Relaxed structures: Co on ZnS(001)

The contact is strained to fit the semiconductor's face, in one or more orientations, and the learned potential PET-MAD chose the terminations. DFT then relaxed each cell, with the semiconductor's middle held.

A periodic cell with two interfaces (Co70S37Zn32), relaxed in r2SCAN:
139
Lattice="7.6198 0 0 0 7.6198 0 -3.2612 -1.5481 35.9871" pbc="T T T"
S 0 1.905 0.674
S 3.81 1.905 0.674
S 0 5.715 0.674
S 3.81 5.715 0.674
Zn 1.905 1.905 2.021
Zn 5.715 1.905 2.021
Zn 1.905 5.715 2.021
Zn 5.715 5.715 2.021
S 1.905 0 3.368
S 5.715 0 3.368
S 1.905 3.81 3.368
S 5.715 3.81 3.368
Zn 0 0 4.715
Zn 3.81 0 4.715
Zn 0 3.81 4.715
Zn 3.81 3.81 4.715
S 3.785 1.907 6.045
S 3.785 5.713 6.045
S 0.015 1.908 6.058
S 0.015 5.712 6.058
Zn 5.704 2.027 7.371
Zn 5.703 5.591 7.371
Zn 1.908 2.013 7.457
Zn 1.907 5.605 7.456
S 5.698 -0.001 8.6
S 1.922 -0.001 8.755
S 5.546 3.809 8.795
S 2.013 3.809 8.886
Zn -0.05 3.809 9.721
Zn -0.066 0 9.906
Zn 3.881 -0.001 9.968
S -0.184 1.856 11.408
S -0.178 5.764 11.409
S 4.027 1.819 11.55
S 4.035 5.797 11.553
Co -0.743 3.808 12.702
Co 4.378 3.806 12.716
Zn 1.818 -0.005 12.815
Co -0.715 -0.003 12.853
Co 4.326 -0.002 12.894
S 1.83 3.806 13.188
Co 5.611 1.919 13.46
Co 5.611 5.696 13.461
Co 0.53 1.919 13.576
Co 3.059 1.925 13.588
Co 0.53 5.694 13.578
Co 3.061 5.687 13.589
Co 5.617 3.808 14.92
Co 0.478 -0.002 15.018
Co 5.616 -0.002 14.957
Co 0.504 3.808 15.045
Co 3.107 -0.003 15.055
Co 3.084 3.807 15.076
Co -0.767 1.905 15.706
Co 1.792 1.872 15.749
Co 4.365 1.905 15.694
Co -0.767 5.711 15.708
Co 1.792 5.744 15.749
Co 4.364 5.711 15.696
Co -0.743 -0.002 17.164
Co 1.796 -0.002 17.21
Co 4.351 -0.002 17.157
Co -0.757 3.808 17.164
Co 1.8 3.808 17.197
Co 4.364 3.808 17.161
Co 0.514 1.91 17.873
Co 3.087 1.909 17.871
Co 5.606 1.901 17.884
Co 0.514 5.707 17.873
Co 3.087 5.709 17.872
Co 5.606 5.717 17.885
Co 0.532 -0.002 19.334
Co 3.078 -0.001 19.32
Co 5.611 -0.001 19.321
Co 0.534 3.808 19.345
Co 3.075 3.808 19.329
Co 5.612 3.809 19.329
Co -0.746 1.902 20.034
Co 1.808 1.899 20.021
Co -0.746 5.711 20.034
Co 1.808 5.713 20.022
Co 4.339 1.906 20.05
Co 4.338 5.714 20.05
Co -0.742 -0.001 21.485
Co 1.806 0 21.489
Co 4.344 0.008 21.484
Co -0.742 3.808 21.497
Co 1.807 3.809 21.494
Co 4.344 3.817 21.493
Co -2.007 1.906 22.229
Co 0.532 1.9 22.192
Co 3.066 1.908 22.226
Co -2.007 5.718 22.228
Co 0.533 5.709 22.191
Co 3.066 5.716 22.226
Co -2.028 0.004 23.616
Co 0.531 -0.02 23.595
Co 3.1 0.005 23.613
Co -2.028 3.816 23.62
Co 0.535 3.79 23.601
Co 3.101 3.817 23.62
Co -0.703 1.901 24.331
Co 1.772 1.901 24.33
Co -0.702 5.709 24.33
Co 1.771 5.714 24.33
Co 4.34 1.925 24.466
Co 4.341 5.734 24.475
S 4.364 0.075 25.831
S 4.361 3.884 25.848
S 0.543 0.49 25.859
S 0.547 4.306 25.869
Zn -1.37 0.37 27.24
Zn 2.466 0.37 27.228
Zn -1.37 4.181 27.242
Zn 2.467 4.18 27.238
S -1.359 2.266 28.576
S 2.456 2.264 28.572
S -1.359 6.078 28.577
S 2.458 6.08 28.572
Zn 0.55 2.258 29.936
Zn 4.357 2.263 29.939
Zn 0.551 6.07 29.935
Zn 4.358 6.074 29.94
S 0.549 0.357 31.273
S 4.359 0.357 31.273
S 0.549 4.167 31.273
S 4.359 4.167 31.273
Zn -1.356 0.357 32.62
Zn 2.454 0.357 32.62
Zn -1.356 4.167 32.62
Zn 2.454 4.167 32.62
S -1.356 2.262 33.967
S 2.454 2.262 33.967
S -1.356 6.072 33.967
S 2.454 6.072 33.967
Zn 0.549 2.262 35.314
Zn 4.359 2.262 35.314
Zn 0.549 6.072 35.314
Zn 4.359 6.072 35.314

A periodic cell with two interfaces (Co120S45Zn40), relaxed in r2SCAN:
205
Lattice="3.8099 7.6198 0 -7.6198 3.8099 0 4.5462 -0.4433 39.9131" pbc="T T T"
S 0 1.905 0.673
S -3.81 5.715 0.673
S 0 5.715 0.673
S -3.81 9.525 0.673
S 0 9.525 0.673
Zn -1.905 1.905 2.021
Zn -5.715 5.715 2.021
Zn -1.905 5.715 2.021
Zn 1.905 5.715 2.021
Zn -1.905 9.525 2.021
S -5.715 3.81 3.367
S -1.905 3.81 3.367
S 1.905 3.81 3.367
S -1.905 7.62 3.367
S 1.905 7.62 3.367
Zn -3.81 3.81 4.714
Zn 0 3.81 4.714
Zn -3.81 7.62 4.714
Zn 0 7.62 4.714
Zn 3.81 7.62 4.714
S -0.004 1.898 6.066
S -3.81 5.719 6.064
S -0.004 5.722 6.061
S -3.805 9.526 6.059
S -0.007 9.518 6.061
Zn -1.912 1.881 7.411
Zn -5.717 5.7 7.415
Zn -1.908 5.738 7.414
Zn 1.907 5.729 7.399
Zn -1.907 9.525 7.415
S -1.905 3.808 8.722
S 1.885 3.817 8.728
S -5.699 3.8 8.777
S -1.914 7.638 8.786
S 1.903 7.606 8.785
Zn -3.773 3.774 10.103
Zn -0.014 3.857 10.072
Zn -3.854 7.637 10.096
Zn 3.826 7.598 10.13
Zn -0.006 7.609 10.157
S 0.18 1.954 11.414
S -3.977 5.7 11.422
S -0.303 5.694 11.466
S 3.729 5.697 11.479
S 0.326 9.52 11.484
Co 1.896 2.02 12.891
Co -2.187 2.797 13.303
Co -1.632 5.092 13.315
Co 0.14 3.521 13.43
Co -3.949 4.336 13.441
Co -3.417 6.602 13.436
Co 1.154 8.128 13.449
Co -2.899 8.905 13.437
Co -0.396 1.263 13.463
Co 2.435 4.3 13.494
Co 0.659 5.836 13.464
Co 2.909 6.594 13.453
Co -1.142 7.374 13.507
Co -0.676 9.671 13.455
Co 5.219 7.404 13.552
Co 0.967 1.084 15.432
Co -0.847 2.579 15.408
Co 1.472 3.331 15.394
Co -2.59 4.107 15.402
Co -0.322 4.86 15.402
Co -4.404 5.63 15.38
Co -2.093 6.383 15.428
Co 0.705 9.443 15.393
Co -4.88 3.338 15.494
Co 3.772 4.103 15.471
Co 1.973 5.62 15.476
Co 4.249 6.389 15.467
Co 0.207 7.146 15.454
Co 2.482 7.91 15.476
Co -1.582 8.678 15.484
Co -0.373 1.24 17.536
Co -2.157 2.76 17.544
Co 0.137 3.52 17.506
Co -3.924 4.291 17.518
Co 2.415 4.281 17.533
Co -1.64 5.045 17.541
Co 0.634 5.807 17.546
Co -3.427 6.563 17.524
Co 1.915 1.998 17.578
Co 2.923 6.566 17.578
Co -1.14 7.326 17.557
Co 5.206 7.332 17.556
Co 1.143 8.098 17.556
Co -2.921 8.856 17.572
Co -0.625 9.616 17.561
Co 0.965 1.027 19.582
Co -0.813 2.551 19.563
Co 1.467 3.311 19.571
Co -2.593 4.072 19.564
Co 3.753 4.068 19.579
Co -0.309 4.831 19.565
Co -4.37 5.599 19.581
Co 1.977 5.592 19.575
Co -2.09 6.357 19.57
Co 4.267 6.359 19.596
Co 0.201 7.118 19.592
Co 2.491 7.885 19.572
Co -1.572 8.646 19.576
Co 0.713 9.407 19.578
Co -1.064 10.933 19.572
Co -0.378 1.229 21.683
Co 1.917 1.993 21.688
Co -2.152 2.751 21.672
Co 0.136 3.519 21.68
Co -3.931 4.284 21.671
Co 2.424 4.276 21.704
Co -1.636 5.042 21.686
Co 4.701 5.032 21.677
Co 0.64 5.797 21.688
Co -3.417 6.561 21.712
Co 2.915 6.56 21.682
Co -1.144 7.323 21.688
Co 5.208 7.326 21.668
Co 1.144 8.085 21.662
Co -0.635 9.607 21.681
Co 0.97 1.027 23.707
Co -0.808 2.547 23.707
Co 1.469 3.302 23.7
Co -2.595 4.067 23.673
Co 3.752 4.069 23.74
Co 1.973 5.581 23.738
Co 4.271 6.347 23.682
Co 0.196 7.113 23.671
Co 2.482 7.872 23.696
Co -1.584 8.629 23.733
Co 0.716 9.399 23.715
Co -1.061 10.926 23.666
Co 3.252 1.785 23.761
Co -0.306 4.824 23.758
Co -2.081 6.351 23.756
Co 5.202 7.311 25.73
Co -0.639 9.583 25.74
Co 1.917 1.981 25.836
Co -2.144 2.734 25.766
Co -3.917 4.259 25.79
Co -1.659 5.001 25.81
Co 0.643 5.801 25.8
Co 2.941 6.524 25.758
Co 1.126 8.053 25.824
Co 3.425 8.825 25.757
Co 4.233 2.75 25.876
Co 0.168 3.484 25.875
Co 2.423 4.224 25.892
Co 4.714 5.016 25.86
Co -1.103 7.291 25.912
Co -0.311 4.852 27.722
Co 1.985 5.58 27.745
Co 6.529 7.109 27.662
Co 2.467 7.861 27.7
Co 0.951 1.009 27.763
Co 3.231 1.812 27.796
Co -0.841 2.531 27.783
Co 4.256 6.372 27.805
Co -1.559 8.599 27.825
Co 0.672 9.395 27.76
Co -2.612 4.035 27.869
Co -2.085 6.33 27.909
Co 3.752 4.061 27.975
Co 1.409 3.324 28.272
Co 0.26 7.101 28.381
S 0.728 1.719 29.839
S -3.041 5.23 29.756
S 0.751 5.25 29.781
S 4.532 5.307 29.779
S 0.722 8.8 29.875
Zn 2.654 1.481 31.127
Zn -1.172 5.269 31.172
Zn 2.664 5.28 31.176
Zn -1.189 9.06 31.153
Zn 2.634 9.084 31.153
S -1.181 3.365 32.512
S 2.652 3.37 32.507
S -1.179 7.165 32.518
S 2.657 7.181 32.515
S 6.451 7.181 32.472
Zn -3.088 3.368 33.85
Zn 0.736 3.366 33.848
Zn 4.543 3.365 33.864
Zn 0.741 7.177 33.851
Zn 4.562 7.176 33.851
S 0.736 1.462 35.199
S 4.546 1.462 35.199
S 0.736 5.271 35.199
S 4.546 5.271 35.199
S 0.736 9.081 35.199
Zn 2.641 1.462 36.546
Zn -1.169 5.271 36.546
Zn 2.641 5.271 36.546
Zn 6.451 5.271 36.546
Zn 2.641 9.081 36.546
S -1.169 3.367 37.893
S 2.641 3.367 37.893
S -1.169 7.176 37.893
S 2.641 7.176 37.893
S 6.451 7.176 37.893
Zn -3.074 3.367 39.24
Zn 0.736 3.367 39.24
Zn 4.546 3.367 39.24
Zn 0.736 7.176 39.24
Zn 4.546 7.176 39.24
